Relaxed structures from a DFT study of the aqueous oxidation of the In-Sb bond of InCl2(H2O)-SbH2 (a cluster model of InSb) by H2O2; 3 further explicit waters, multistep oxidation

They can include metastable forms and fragments. Learned potentials proposed many of the starting structures.

The reactants' complex (2 Cl, 12 H, 1 In, 6 O and 1 Sb atoms, singlet), relaxed in B3LYP-D4 in a continuum of water:
22
pbc="F F F"
O -0.584 1.499 -0.033
In 1.125 1.47 -1.479
Cl 2.556 -0.084 -0.09
Cl 2.012 3.633 -0.747
Sb 0.386 0.709 -4.054
O 0.157 1.424 2.584
O 1.554 1.11 2.732
O 0.341 -2.257 -1.253
O -1.651 -0.956 0.058
O -1.027 -0.936 2.745
H -1.066 0.624 -0.055
H -0.29 1.594 0.911
H 1.259 -0.759 -3.854
H -1.026 -0.013 -3.388
H -0.298 0.54 2.746
H 1.815 0.784 1.84
H 0.327 -1.924 -2.167
H 1.1 -1.791 -0.852
H -2.525 -1.166 -0.305
H -0.996 -1.498 -0.455
H -1.347 -1.025 1.815
H -1.822 -0.979 3.299

The products' complex (2 Cl, 12 H, 1 In, 6 O and 1 Sb atoms, singlet), relaxed in B3LYP-D4 in a continuum of water:
22
pbc="F F F"
O 0.562 2.343 0.385
In -1.27 1.38 0.13
Cl -3.146 2.339 -1.073
Cl -2.075 1.773 2.458
Sb -1.844 -2.252 -0.914
O 0.718 -1.396 2
O -1.325 -0.745 0.429
O 1.669 -0.85 -1.583
O 2.308 0.411 0.74
O -0.418 0.763 -1.92
H 0.523 2.894 1.182
H 1.699 1.21 0.637
H -3.104 -2.808 0.123
H -2.933 -1.187 -1.7
H 1.046 -2.29 1.819
H -0.572 -1.038 1.025
H 2.016 -0.467 -0.739
H 1.312 -1.718 -1.339
H 1.402 -0.786 1.625
H 3.179 0.748 0.999
H 0.375 0.155 -1.834
H -0.122 1.52 -2.45

An intermediate (2 Cl, 12 H, 1 In, 6 O and 1 Sb atoms, singlet), relaxed in B3LYP-D4 in a continuum of water:
22
pbc="F F F"
O 0.187 2.693 -0.896
In -1.327 0.971 -0.453
Cl -3.085 2.13 -1.629
Cl -1.164 1.611 1.898
Sb 0.558 -0.823 -1.498
O 0.947 -1.053 2.06
O 2.08 -0.758 -0.312
O 2.47 1.797 0.091
O -2.728 -0.792 0.052
O -1.217 -2.535 1.339
H 1.093 2.403 -0.557
H 0.296 2.828 -1.851
H 1.165 -0.458 -3.035
H 0.139 -2.456 -1.63
H 1.43 -0.933 1.181
H 0.501 -0.202 2.21
H 2.384 0.795 -0.066
H 3.256 2.073 -0.403
H -3.484 -0.562 0.617
H -2.197 -1.486 0.555
H -0.399 -2.032 1.606
H -0.905 -3.215 0.722

An intermediate (2 Cl, 12 H, 1 In, 6 O and 1 Sb atoms, singlet), relaxed in B3LYP-D4 in a continuum of water:
22
pbc="F F F"
O 1.312 -2.345 -1.087
In 0.471 -0.303 -1.578
Cl 2.407 0.671 -0.457
Cl 0.816 -0.553 -3.955
Sb -0.787 2.551 -1.721
O -1.265 3.18 0.13
O 0.229 1.661 1.907
O -0.821 -0.886 1.881
O 1.23 -2.644 1.53
O -1.304 -0.917 -0.707
H 0.788 -3.067 -1.471
H 1.307 -2.501 -0.089
H -2.3 2.924 -2.4
H 0.019 3.964 -2.234
H -0.755 2.641 0.786
H 1.027 1.498 1.374
H -1.598 -1.135 2.404
H -0.188 0.768 1.98
H 0.502 -2.019 1.778
H 2.03 -2.286 1.946
H -2.013 -0.294 -0.932
H -1.106 -0.908 0.916

A reactant or product on its own (2 Cl, 4 H, 1 In, 2 O and 1 Sb atoms, singlet), relaxed in B3LYP-D4 in a continuum of water:
10
pbc="F F F"
O -2.207 -1.55 -0.971
In -0.421 -1.108 -0.088
Cl -0.201 -1.362 2.286
Cl 1.404 -2.132 -1.26
O -0.17 1.005 -0.367
Sb 1.445 2.276 0.091
H -0.717 1.367 -1.085
H -2.924 -1.42 -0.33
H 1.236 1.953 1.765
H 2.555 0.973 -0.042
